Relaxed structures: P-6m2 WN(0001) on P63/mmc Co(0001)

3 cells of WN(0001) on 4 of Co(0001), with [1-100] along [11-20]; the film is strained by +0.1% and +0.1% in the plane and +0.1% along its normal. The learned potential PET-MAD placed the film on the substrate, for up to three pairs of terminations. DFT then relaxed up to 6 Å on each side of the interface, with the rest of the substrate held and the rest of the film rigid, and the same atoms of each slab alone.

The strained slab of P-6m2 WN(0001) alone (12 N and 12 W atoms), relaxed in r2SCAN+rVV10:
24
Lattice="4.9325 0 0 -2.4663 4.2717 0 0 0 23.04" pbc="T T F"
W 2.843 0.701 6.62
W 0.377 2.125 6.62
W 2.843 3.549 6.62
N 4.487 0.701 8.042
N 2.02 2.124 8.042
N -0.446 3.548 8.043
W 2.845 0.705 9.458
W 0.379 2.129 9.458
W 2.845 3.553 9.458
N 4.495 0.715 10.916
N 2.029 2.139 10.916
N -0.437 3.563 10.916
W 2.852 0.717 12.34
W 0.386 2.141 12.34
W 2.852 3.565 12.34
N 4.497 0.717 13.709
N 2.031 2.14 13.709
N -0.435 3.564 13.709
W 2.854 0.717 15.248
W 0.388 2.141 15.248
W 2.854 3.565 15.248
N 4.497 0.719 16.376
N 2.031 2.142 16.376
N -0.436 3.566 16.376
